Relaxed point defects in BiTa7O19 (P-6c2)

Each is one defect in a periodic cell, named by the atoms that it adds and removes. Nearby atoms may have rearranged, and its site needn't be the most stable one. Unless it was free, the lattice is the bulk crystal's, which may come from another functional.

One interstitial Cu atom (Bi6CuO114Ta42, charge +3), loosely relaxed in r2SCAN:
163
Lattice="9.3392 5.392 0 0 10.784 0 0 0 20.0554" pbc="T T T"
Ta 3.095 8.97 0.018
O 1.661 3.791 1.092
O 5.185 4.874 1.144
O 2.52 7.452 1.144
O 4.72 9.221 1.137
O 5.514 12.88 1.103
O 7.839 14.605 1.143
O 8.806 7.449 1.18
O 8.363 10.201 1.159
O 2.082 10.276 1.153
O 6.231 10.722 2.617
O 3.13 5.401 2.706
O 0.053 10.723 2.761
O 1.627 1.855 3.024
Ta 1.884 3.844 2.989
O 6.996 5.904 3.047
O 3.976 11.257 3.043
Ta 5.541 12.549 2.976
Ta 5.146 5.292 3.097
O 0.798 5.693 3.078
Ta 8.477 7.149 3.136
Ta 2.221 7.18 3.128
O 4.714 7.211 3.103
O 0.634 8.253 3.058
O 7.036 8.568 3.114
Ta 5.062 9.129 3.13
Ta 8.177 10.518 3.13
Ta 2.093 10.773 3.118
O 7.656 12.505 3.09
Ta 8.251 14.479 3.122
O 3.896 3.149 3.185
O 3.052 8.991 3.316
O 6.25 14.387 3.271
O 0.012 3.545 3.485
Cu 3.854 3.002 5.01
O 2.264 3.887 5.01
O 4.863 5.125 5.013
O 8.721 6.884 5.009
O 2.451 6.956 5.013
O 5.146 9.483 5.012
O 1.808 10.645 5.011
O 7.85 10.58 5.011
O 5.284 12.613 5.011
O 8.271 14.768 5.011
O 0.013 3.551 6.53
O 3.055 8.988 6.708
O 3.886 3.136 6.835
O 6.245 14.388 6.752
Ta 5.155 5.301 6.93
O 0.798 5.692 6.947
Ta 2.214 7.18 6.898
O 4.73 7.213 6.924
Ta 8.496 7.15 6.884
O 7.044 8.572 6.911
Ta 5.068 9.127 6.895
Ta 8.174 10.518 6.894
Ta 2.095 10.769 6.905
O 7.653 12.506 6.93
Ta 8.245 14.483 6.902
O 1.603 1.853 6.995
Ta 1.885 3.845 7.034
O 7.009 5.899 6.972
O 0.63 8.254 6.966
O 3.97 11.262 6.98
Ta 5.536 12.55 7.047
O 3.134 5.402 7.311
O 0.056 10.719 7.261
O 6.228 10.724 7.407
O 8.805 7.451 8.845
O 1.661 3.791 8.929
O 5.189 4.878 8.88
O 2.523 7.452 8.878
O 4.719 9.223 8.886
O 8.367 10.207 8.866
O 2.083 10.277 8.872
O 5.513 12.881 8.92
O 7.838 14.605 8.88
Ta 3.095 8.971 10.005
Ta 6.247 3.636 10.064
Ta 9.311 8.966 10.061
Bi 0.04 10.776 10.063
Bi 3.136 5.415 10.155
Bi 6.177 10.728 10.157
O 7.68 9.206 11.149
O 6.786 12.86 11.15
O 0.567 2.026 11.165
O 4.609 3.892 11.179
O 1.019 4.85 11.163
O 7.252 4.897 11.162
O 3.689 7.45 11.17
O 1.491 9.256 11.158
O 4.154 10.244 11.158
O 6.215 10.781 12.648
O 3.1 5.394 12.683
O 9.331 16.167 12.694
O 2.339 3.117 13.107
O 5.463 5.888 13.115
O 1.499 7.18 13.096
O 7.755 7.194 13.124
O 5.442 8.543 13.127
O 8.54 11.229 13.099
O 2.353 11.257 13.106
O 4.666 12.574 13.109
O 8.546 13.904 13.094
Ta 0.871 1.785 13.167
Ta 4.218 3.715 13.171
Ta 1.095 5.247 13.165
Ta 7.336 5.254 13.173
Ta 3.991 7.193 13.173
Ta 1.099 9.104 13.162
Ta 7.346 9.124 13.175
Ta 4.216 10.622 13.169
Ta 7.072 12.588 13.162
O 6.214 3.607 13.373
O 3.095 8.98 13.369
O 9.335 8.977 13.359
O 0.626 1.555 15.039
O 4.136 4.069 15.04
O 1.417 5.156 15.04
O 7.671 5.156 15.039
O 3.715 6.947 15.04
O 1.023 9.429 15.038
O 7.255 9.47 15.039
O 4.56 10.553 15.039
O 6.854 12.349 15.04
O 6.212 3.607 16.706
O 3.098 8.979 16.709
O 9.336 8.981 16.72
Ta 0.867 1.787 16.911
Ta 4.215 3.712 16.909
Ta 1.095 5.253 16.914
Ta 7.337 5.253 16.906
Ta 3.993 7.193 16.906
Ta 1.103 9.112 16.915
Ta 7.347 9.124 16.902
Ta 4.217 10.623 16.91
Ta 7.075 12.591 16.917
O 2.339 3.113 16.975
O 5.467 5.893 16.964
O 1.498 7.185 16.984
O 7.761 7.195 16.955
O 5.443 8.545 16.953
O 8.543 11.235 16.979
O 2.348 11.251 16.971
O 4.662 12.574 16.971
O 8.545 13.912 16.985
O 3.1 5.395 17.395
O 6.217 10.783 17.429
O 9.33 16.169 17.386
O 0.567 2.027 18.914
O 4.61 3.894 18.899
O 1.018 4.854 18.916
O 7.251 4.899 18.918
O 3.692 7.452 18.908
O 7.682 9.209 18.928
O 1.494 9.259 18.92
O 4.153 10.246 18.92
O 6.786 12.862 18.929
Bi 3.136 5.416 19.924
Bi 6.178 10.728 19.921
Ta 6.247 3.638 20.016
Ta 9.313 8.967 20.016
Bi 0.041 10.777 20.02

One interstitial Cu atom (Bi6CuO114Ta42, charge -1), loosely relaxed in r2SCAN:
163
Lattice="9.3392 5.392 0 0 10.784 0 0 0 20.0554" pbc="T T T"
Cu 3.094 1.792 0.029
Ta 6.286 3.738 0.015
Bi 3.116 5.333 -0.002
Bi 5.416 11.254 -0.002
O 1.748 3.708 1.101
O 5.207 4.964 1.143
O 2.463 7.385 1.133
O 8.775 7.446 1.149
O 4.559 9.268 1.15
O 2.014 10.205 1.156
O 8.494 10.25 1.178
O 7.901 14.74 1.178
O 5.83 13.111 1.314
O 3.134 5.382 2.672
O 6.214 10.843 2.657
O 0.004 0.022 2.763
O 7.004 8.624 3.044
O 1.663 1.812 3.082
O 3.931 3.165 3.144
Ta 1.993 3.76 3.13
O 0.821 5.801 3.107
O 6.931 5.997 3.088
O 4.624 7.231 3.078
Ta 8.431 7.212 3.125
O 0.776 8.461 3.091
Ta 5.069 9.211 3.094
Ta 8.213 10.612 3.073
Ta 2.011 10.674 3.141
O 3.929 11.244 3.086
O 7.824 12.574 3.129
Ta 8.28 14.482 3.149
Ta 5.115 5.279 3.159
Ta 2.287 7.174 3.155
Ta 5.413 12.654 3.2
O 0.018 3.571 3.373
O 6.289 3.671 3.447
O 3.089 9.006 3.376
O 2.102 4.04 5.027
O 4.787 5.211 5.041
O 2.488 6.948 5.036
O 8.693 6.978 5.014
O 5.182 9.448 5.001
O 7.938 10.547 5.005
O 1.691 10.564 5.023
O 8.345 14.857 5.031
O 5.638 12.359 5.058
O 0.017 3.594 6.701
O 6.23 3.611 6.682
O 3.113 8.983 6.688
Ta 2.002 3.749 6.9
Ta 5.131 5.283 6.917
O 0.779 5.845 6.946
Ta 2.237 7.19 6.909
Ta 8.485 7.2 6.889
O 7.01 8.542 6.932
Ta 5.106 9.153 6.878
Ta 2.007 10.649 6.898
Ta 8.219 10.634 6.863
O 3.902 11.234 6.943
Ta 5.364 12.6 6.93
Ta 8.222 14.519 6.897
O 1.581 1.798 6.951
O 3.878 3.106 6.973
O 7.007 5.876 6.963
O 4.707 7.209 6.967
O 0.767 8.504 6.965
O 7.803 12.583 6.952
O 3.126 5.394 7.37
O 0.008 10.783 7.359
O 6.233 10.787 7.366
O 1.634 3.849 8.901
O 5.203 4.869 8.899
O 2.526 7.449 8.894
O 8.756 7.455 8.889
O 4.741 9.24 8.886
O 2.091 10.268 8.891
O 8.313 10.263 8.891
O 5.657 12.85 8.897
O 7.85 14.637 8.89
Ta 0.001 3.594 10.027
Bi 3.116 5.369 10.038
Ta 3.126 8.975 10.016
Bi 0.02 10.793 10.019
Bi 6.273 10.759 10.029
Ta 6.243 14.375 10.04
O 0.596 2.055 11.152
O 4.603 3.84 11.16
O 1.037 4.867 11.163
O 7.265 4.876 11.156
O 3.703 7.453 11.164
O 1.498 9.236 11.153
O 7.722 9.239 11.16
O 4.152 10.247 11.156
O 6.822 12.844 11.166
O 3.119 5.387 12.695
O 0.004 10.773 12.68
O 6.228 10.78 12.688
O 2.346 3.122 13.097
Ta 7.349 5.25 13.145
O 5.476 5.873 13.086
O 1.524 7.174 13.085
O 7.784 7.188 13.106
O 5.458 8.524 13.098
Ta 1.109 9.098 13.139
Ta 4.225 10.622 13.124
O 8.561 11.23 13.117
O 2.358 11.256 13.079
O 4.669 12.571 13.108
O 8.561 13.896 13.088
Ta 0.867 1.786 13.153
Ta 4.232 3.72 13.157
Ta 1.122 5.234 13.162
Ta 3.997 7.188 13.156
Ta 7.356 9.136 13.19
Ta 7.082 12.574 13.176
O 0.011 3.585 13.351
O 6.227 3.599 13.359
O 3.104 8.975 13.374
O 0.668 1.554 15.025
O 4.152 4.041 15.029
O 1.419 5.16 15.035
O 7.683 5.154 15.017
O 3.758 6.914 15.021
O 0.995 9.425 15.015
O 7.287 9.423 15.047
O 4.57 10.511 14.996
O 6.861 12.359 15.052
O 3.078 8.901 16.607
O 0.024 3.59 16.677
O 6.201 3.608 16.676
Ta 0.854 1.788 16.919
Ta 4.219 3.71 16.91
Ta 7.384 5.221 16.896
Ta 1.092 5.254 16.923
Ta 4.051 7.162 16.899
O 7.84 7.174 16.947
O 5.477 8.508 16.925
Ta 1.098 9.095 16.894
Ta 4.198 10.561 16.852
O 2.344 11.207 16.912
O 2.365 3.072 16.969
O 5.514 5.885 16.958
O 1.389 7.169 16.965
Ta 7.368 9.156 16.978
O 8.489 11.188 17.01
O 4.673 12.552 16.974
Ta 7.017 12.573 16.958
O 8.506 13.941 16.977
O 3.1 5.383 17.294
O 0.022 10.77 17.376
O 6.168 10.77 17.396
O 4.012 9.971 18.74
O 4.629 3.948 18.892
O 1.052 4.855 18.904
O 7.292 4.96 18.916
O 3.644 7.359 18.877
O 7.822 9.087 18.875
O 1.418 9.182 18.908
O 6.703 12.986 18.903
O 0.777 2.024 18.953
Ta 3.022 8.865 20.034
Bi 0.052 10.812 20.044
Ta 9.31 9.006 20.052

One interstitial Cu atom (Bi6CuO114Ta42, charge +2, atomic moments summing to 1 μB), loosely relaxed in r2SCAN:
163
Lattice="9.3392 5.392 0 0 10.784 0 0 0 20.0554" pbc="T T T"
Ta 3.096 8.975 0.014
O 1.637 3.812 1.103
O 5.195 4.88 1.132
O 2.514 7.454 1.138
O 4.717 9.225 1.14
O 8.336 10.212 1.148
O 5.574 12.861 1.095
O 7.841 14.617 1.145
O 8.786 7.442 1.17
O 2.078 10.274 1.152
O 6.217 10.732 2.635
O 3.119 5.41 2.681
O 0.041 10.733 2.75
O 1.626 1.853 3.038
Ta 1.904 3.835 3.031
O 3.952 11.27 3.049
Ta 5.507 12.56 3.013
O 3.912 3.172 3.092
Ta 5.123 5.267 3.094
O 0.79 5.711 3.084
O 6.979 5.898 3.053
Ta 8.459 7.149 3.134
Ta 2.22 7.181 3.128
O 4.698 7.201 3.103
O 0.644 8.279 3.055
O 7.018 8.562 3.108
Ta 5.061 9.121 3.131
Ta 8.175 10.533 3.128
Ta 2.078 10.765 3.121
O 7.672 12.514 3.078
Ta 8.247 14.476 3.124
O 3.052 8.994 3.315
O 6.251 14.387 3.299
O 9.335 8.936 3.431
Cu 3.875 2.982 5.011
O 2.186 3.933 5.011
O 4.829 5.118 5.012
O 8.709 6.903 5.01
O 2.45 6.96 5.013
O 5.135 9.467 5.013
O 1.781 10.625 5.012
O 7.863 10.566 5.011
O 5.396 12.508 5.012
O 8.288 14.779 5.011
O 9.337 8.941 6.587
O 3.055 8.991 6.709
O 6.247 14.387 6.723
O 3.907 3.168 6.931
Ta 5.128 5.271 6.931
O 0.789 5.713 6.941
Ta 8.472 7.15 6.887
Ta 2.212 7.183 6.898
O 4.714 7.201 6.922
O 7.024 8.563 6.917
Ta 5.067 9.117 6.893
Ta 8.174 10.534 6.896
Ta 2.08 10.762 6.902
O 7.671 12.516 6.944
Ta 8.241 14.482 6.898
O 1.612 1.852 6.981
Ta 1.905 3.836 6.993
O 6.991 5.89 6.965
O 0.642 8.282 6.968
O 3.948 11.276 6.975
Ta 5.504 12.561 7.01
O 3.12 5.412 7.337
O 0.045 10.732 7.274
O 6.216 10.732 7.388
O 1.636 3.814 8.918
O 5.199 4.882 8.891
O 8.788 7.443 8.854
O 2.516 7.455 8.884
O 4.717 9.227 8.883
O 8.338 10.216 8.876
O 2.08 10.276 8.873
O 5.576 12.862 8.928
O 7.84 14.619 8.878
Ta 3.097 8.976 10.009
Ta 9.321 8.968 10.048
Ta 6.244 3.62 10.055
Bi 3.128 5.408 10.128
Bi 6.194 10.747 10.127
Bi 0.029 10.777 10.053
O 0.57 2.034 11.166
O 4.609 3.879 11.176
O 1.021 4.853 11.166
O 7.262 4.882 11.167
O 3.69 7.45 11.167
O 7.694 9.216 11.157
O 1.489 9.251 11.159
O 4.152 10.248 11.157
O 6.802 12.855 11.163
O 3.106 5.393 12.686
O 6.219 10.781 12.66
O 9.336 16.167 12.699
O 2.342 3.119 13.105
O 5.466 5.885 13.109
O 1.506 7.179 13.097
O 7.76 7.193 13.118
O 5.445 8.54 13.12
O 8.547 11.229 13.106
O 2.356 11.259 13.102
O 4.667 12.575 13.108
O 8.553 13.903 13.105
Ta 0.874 1.786 13.164
Ta 4.224 3.716 13.168
Ta 1.102 5.243 13.165
Ta 7.341 5.252 13.17
Ta 3.993 7.192 13.169
Ta 1.104 9.105 13.161
Ta 7.35 9.125 13.17
Ta 4.222 10.622 13.165
Ta 7.078 12.585 13.164
O 0.001 3.585 13.366
O 6.219 3.605 13.375
O 3.1 8.979 13.365
O 0.633 1.554 15.039
O 4.141 4.064 15.04
O 1.429 5.155 15.04
O 7.672 5.157 15.039
O 3.727 6.952 15.04
O 1.034 9.431 15.038
O 7.258 9.462 15.039
O 4.553 10.55 15.039
O 6.848 12.344 15.04
O 0.002 3.588 16.712
O 6.216 3.605 16.704
O 3.102 8.978 16.713
Ta 0.87 1.787 16.913
Ta 4.221 3.712 16.911
Ta 1.102 5.249 16.914
Ta 7.341 5.25 16.909
Ta 3.996 7.191 16.91
Ta 1.108 9.111 16.915
Ta 7.351 9.125 16.908
Ta 4.223 10.621 16.914
Ta 7.08 12.588 16.916
O 2.343 3.114 16.976
O 5.471 5.89 16.969
O 1.505 7.183 16.983
O 7.766 7.193 16.96
O 5.447 8.542 16.96
O 8.549 11.234 16.973
O 2.352 11.252 16.974
O 4.664 12.573 16.972
O 8.552 13.91 16.974
O 3.106 5.393 17.391
O 6.22 10.782 17.417
O 9.335 16.168 17.381
O 0.571 2.034 18.913
O 4.61 3.881 18.902
O 1.021 4.855 18.912
O 7.26 4.883 18.913
O 3.692 7.451 18.911
O 7.696 9.219 18.92
O 1.491 9.254 18.919
O 4.151 10.25 18.921
O 6.803 12.856 18.916
Ta 6.243 3.621 20.025
Bi 3.128 5.408 19.952
Ta 9.322 8.968 20.03
Bi 6.193 10.746 19.95
Bi 0.029 10.777 20.024

One interstitial Ni atom (Bi6NiO114Ta42, charge +2, atomic moments summing to 1.9 μB), loosely relaxed in r2SCAN:
163
Lattice="9.3392 5.392 0 0 10.784 0 0 0 20.0554" pbc="T T T"
Ta 3.102 8.971 0.018
O 1.627 3.81 1.111
O 5.211 4.892 1.137
O 2.521 7.448 1.143
O 4.725 9.212 1.148
O 8.326 10.209 1.149
O 5.592 12.852 1.093
O 7.845 14.619 1.146
O 8.782 7.435 1.17
O 2.083 10.267 1.156
O 6.212 10.731 2.645
O 3.117 5.409 2.681
O 0.04 10.733 2.747
O 3.912 3.167 3.042
Ta 1.914 3.825 3.043
Ta 5.489 12.561 3.023
O 1.616 1.842 3.056
Ta 5.127 5.259 3.069
O 0.786 5.716 3.081
O 6.986 5.884 3.085
Ta 8.468 7.149 3.141
Ta 2.213 7.175 3.132
O 4.715 7.184 3.149
O 0.652 8.292 3.056
O 7.02 8.554 3.107
Ta 5.072 9.11 3.14
Ta 8.176 10.538 3.133
Ta 2.072 10.747 3.127
O 3.94 11.273 3.067
O 7.682 12.514 3.078
Ta 8.243 14.476 3.128
O 3.063 8.984 3.316
O 6.251 14.382 3.293
O 9.336 8.937 3.426
Ni 3.967 3.135 5.016
O 2.168 3.946 5.015
O 4.768 4.976 5.015
O 8.717 6.903 5.015
O 2.446 6.954 5.015
O 5.142 9.474 5.016
O 1.767 10.597 5.015
O 7.867 10.557 5.016
O 5.424 12.518 5.015
O 8.288 14.772 5.015
O 9.335 8.94 6.603
O 3.065 8.985 6.715
O 6.25 14.382 6.738
O 0.787 5.719 6.95
O 6.989 5.883 6.944
Ta 2.214 7.177 6.898
O 4.716 7.183 6.881
Ta 8.473 7.15 6.889
O 7.021 8.553 6.926
Ta 5.075 9.108 6.892
Ta 8.177 10.542 6.9
Ta 2.072 10.745 6.904
Ta 8.242 14.477 6.903
O 1.61 1.843 6.973
O 3.911 3.167 6.989
Ta 1.913 3.826 6.988
Ta 5.13 5.26 6.963
O 0.655 8.297 6.974
O 3.937 11.279 6.965
O 7.685 12.516 6.954
Ta 5.487 12.562 7.008
O 3.118 5.41 7.348
O 0.041 10.734 7.287
O 6.211 10.733 7.382
O 1.626 3.813 8.919
O 5.213 4.895 8.895
O 2.522 7.448 8.888
O 8.782 7.437 8.861
O 4.724 9.215 8.882
O 8.328 10.213 8.882
O 2.084 10.269 8.876
O 5.594 12.854 8.937
O 7.845 14.621 8.885
Ta 3.102 8.972 10.012
Ta 9.321 8.963 10.047
Bi 3.116 5.407 10.128
Bi 6.203 10.74 10.118
Bi 0.027 10.771 10.053
Ta 6.252 14.389 10.062
O 0.572 2.034 11.17
O 4.617 3.872 11.173
O 1.025 4.854 11.167
O 7.27 4.873 11.174
O 3.69 7.445 11.171
O 1.494 9.246 11.163
O 7.697 9.215 11.163
O 4.156 10.241 11.159
O 6.818 12.85 11.167
O 3.111 5.388 12.684
O 0.003 10.772 12.708
O 6.223 10.778 12.667
O 2.346 3.122 13.107
O 5.467 5.875 13.114
O 1.518 7.175 13.103
O 7.761 7.188 13.122
O 5.449 8.533 13.122
O 8.557 11.227 13.112
O 2.364 11.26 13.102
O 4.671 12.574 13.106
O 8.562 13.897 13.112
Ta 0.88 1.784 13.167
Ta 4.232 3.716 13.169
Ta 1.11 5.237 13.167
Ta 7.346 5.249 13.173
Ta 3.994 7.188 13.171
Ta 1.111 9.101 13.165
Ta 7.353 9.121 13.173
Ta 4.228 10.622 13.167
Ta 7.088 12.579 13.169
O 0.004 3.582 13.369
O 6.227 3.599 13.377
O 3.106 8.978 13.368
O 0.641 1.555 15.042
O 4.149 4.054 15.043
O 1.437 5.15 15.043
O 7.676 5.151 15.043
O 3.733 6.948 15.042
O 1.043 9.429 15.042
O 7.261 9.456 15.043
O 4.552 10.551 15.043
O 6.853 12.339 15.044
O 0.004 3.583 16.716
O 6.227 3.599 16.709
O 3.108 8.979 16.716
Ta 0.879 1.785 16.918
Ta 4.232 3.714 16.917
Ta 1.11 5.239 16.918
Ta 7.345 5.249 16.913
Ta 3.994 7.188 16.915
Ta 1.113 9.105 16.919
Ta 7.352 9.12 16.913
Ta 4.23 10.622 16.92
Ta 7.091 12.58 16.919
O 2.346 3.12 16.98
O 5.468 5.877 16.971
O 1.522 7.177 16.983
O 7.762 7.188 16.963
O 5.449 8.534 16.965
O 8.56 11.231 16.973
O 2.362 11.256 16.982
O 4.668 12.574 16.981
O 8.564 13.899 16.974
O 3.112 5.388 17.401
O 0.002 10.773 17.379
O 6.225 10.779 17.417
O 0.573 2.033 18.916
O 4.619 3.875 18.912
O 1.025 4.855 18.919
O 7.269 4.874 18.913
O 3.692 7.445 18.915
O 1.496 9.248 18.922
O 7.699 9.217 18.922
O 4.156 10.242 18.927
O 6.82 12.852 18.919
Bi 3.117 5.406 19.957
Ta 9.322 8.962 20.038
Bi 6.203 10.739 19.972
Bi 0.028 10.771 20.029
Ta 6.252 14.389 20.025

One interstitial Ni atom (Bi6NiO114Ta42, charge +4), loosely relaxed in r2SCAN:
163
Lattice="9.3392 5.392 0 0 10.784 0 0 0 20.0554" pbc="T T T"
Ta 0.014 3.619 0.013
O 1.643 3.824 1.15
O 2.536 7.484 1.146
O 8.707 7.48 1.15
O 4.775 9.191 1.124
O 2.217 10.346 1.109
O 8.323 10.264 1.148
O 5.576 12.864 1.092
O 5.155 4.834 1.178
O 7.762 14.635 1.166
O 9.289 5.431 2.63
O 3.037 5.358 2.749
O 6.264 10.764 2.675
Ta 1.884 10.503 2.947
O 1.598 1.699 3.043
O 3.928 3.057 3.036
O 0.649 6.094 3.041
Ta 5.103 9.092 2.989
Ta 5.526 12.627 2.978
Ta 2.056 3.574 3.118
Ta 5.055 5.242 3.145
O 6.996 5.795 3.105
Ta 2.236 7.185 3.119
O 4.67 7.167 3.098
Ta 8.442 7.23 3.136
O 0.799 8.687 3.079
Ta 8.267 10.694 3.12
O 7.674 12.65 3.067
Ta 8.15 14.627 3.128
O 6.932 8.445 3.193
O 3.953 11.181 3.175
O 0.023 3.625 3.306
O 3.122 8.972 3.311
O 6.198 3.604 3.507
O 2.081 3.9 5.007
O 4.704 5.164 5.012
O 2.427 7.004 5.008
O 8.771 6.959 5.004
O 5.057 9.687 5.007
O 7.944 10.594 5.006
O 2.187 10.714 5.009
Ni 3.949 11.131 5.008
O 5.395 12.238 5.006
O 8.371 14.88 5.009
O 6.187 3.604 6.518
O 0.028 3.632 6.706
O 3.125 8.968 6.708
O 6.951 8.458 6.829
O 3.948 11.176 6.839
Ta 2.06 3.578 6.896
Ta 5.072 5.263 6.877
O 7.008 5.8 6.905
Ta 2.229 7.181 6.897
O 4.691 7.175 6.916
Ta 8.467 7.229 6.878
O 0.799 8.686 6.935
Ta 8.259 10.688 6.892
O 7.676 12.648 6.945
Ta 8.144 14.619 6.889
O 1.556 1.698 6.964
O 3.904 3.018 6.982
O 0.649 6.089 6.973
Ta 5.112 9.097 7.026
Ta 5.518 12.626 7.042
Ta 1.88 10.499 7.068
O 3.047 5.359 7.262
O 6.262 10.768 7.334
O 9.285 5.42 7.398
O 5.155 4.832 8.835
O 1.644 3.826 8.864
O 2.539 7.483 8.867
O 8.712 7.482 8.869
O 4.777 9.196 8.89
O 2.217 10.35 8.907
O 8.325 10.268 8.87
O 5.575 12.859 8.925
O 7.757 14.628 8.851
Ta 0.013 3.621 9.999
Ta 6.22 3.65 10.061
Bi 3.095 5.348 10.058
Bi 9.278 5.49 10.121
Ta 3.113 8.928 10.104
Bi 6.277 10.777 10.181
O 0.564 2.059 11.134
O 7.244 4.958 11.12
O 1.496 9.226 11.12
O 6.815 12.886 11.146
O 4.572 3.894 11.169
O 1.058 4.864 11.165
O 3.732 7.422 11.177
O 7.739 9.265 11.157
O 4.179 10.224 11.152
O 0.002 0.005 12.609
O 6.239 10.803 12.64
O 3.121 5.399 12.758
O 2.373 3.007 13.061
O 5.576 5.991 13.102
O 1.42 7.231 13.056
O 7.862 7.216 13.125
O 5.479 8.601 13.125
O 2.321 11.167 13.095
O 8.524 11.255 13.108
O 4.692 12.542 13.101
O 8.517 13.994 13.106
Ta 0.845 1.793 13.159
Ta 4.169 3.656 13.163
Ta 7.376 5.242 13.173
Ta 1.094 5.339 13.161
Ta 4.086 7.176 13.174
Ta 1.135 9.161 13.155
Ta 7.408 9.165 13.171
Ta 4.242 10.581 13.163
Ta 7.059 12.629 13.163
O 6.183 3.647 13.324
O 0.057 3.626 13.364
O 3.119 8.939 13.354
O 0.661 1.543 15.036
O 4.135 4.013 15.035
O 1.423 5.214 15.036
O 7.694 5.18 15.036
O 3.772 6.955 15.035
O 1.026 9.434 15.035
O 7.293 9.501 15.035
O 4.558 10.543 15.036
O 6.839 12.4 15.036
O 0.056 3.628 16.706
O 6.182 3.648 16.744
O 3.118 8.94 16.72
Ta 0.844 1.794 16.912
Ta 4.168 3.658 16.908
Ta 7.374 5.244 16.902
Ta 1.093 5.341 16.91
Ta 4.084 7.177 16.896
O 7.86 7.218 16.948
O 5.477 8.603 16.946
Ta 1.133 9.163 16.913
Ta 7.406 9.167 16.902
Ta 4.242 10.582 16.907
Ta 7.056 12.63 16.911
O 2.373 3.008 17.013
O 5.575 5.992 16.971
O 1.419 7.233 17.013
O 2.32 11.169 16.975
O 8.523 11.255 16.964
O 4.692 12.544 16.97
O 8.516 13.995 16.968
O 3.12 5.4 17.313
O 6.237 10.804 17.431
O 0.001 0.007 17.462
O 0.562 2.061 18.937
O 4.575 3.898 18.901
O 1.055 4.867 18.907
O 3.732 7.422 18.894
O 1.493 9.228 18.95
O 7.74 9.268 18.914
O 4.177 10.228 18.921
O 6.814 12.887 18.927
O 7.246 4.96 18.95
Bi 9.274 5.485 19.948
Bi 6.274 10.782 19.895
Ta 6.216 3.651 20.014
Bi 3.092 5.352 20.016
Ta 3.11 8.928 19.962
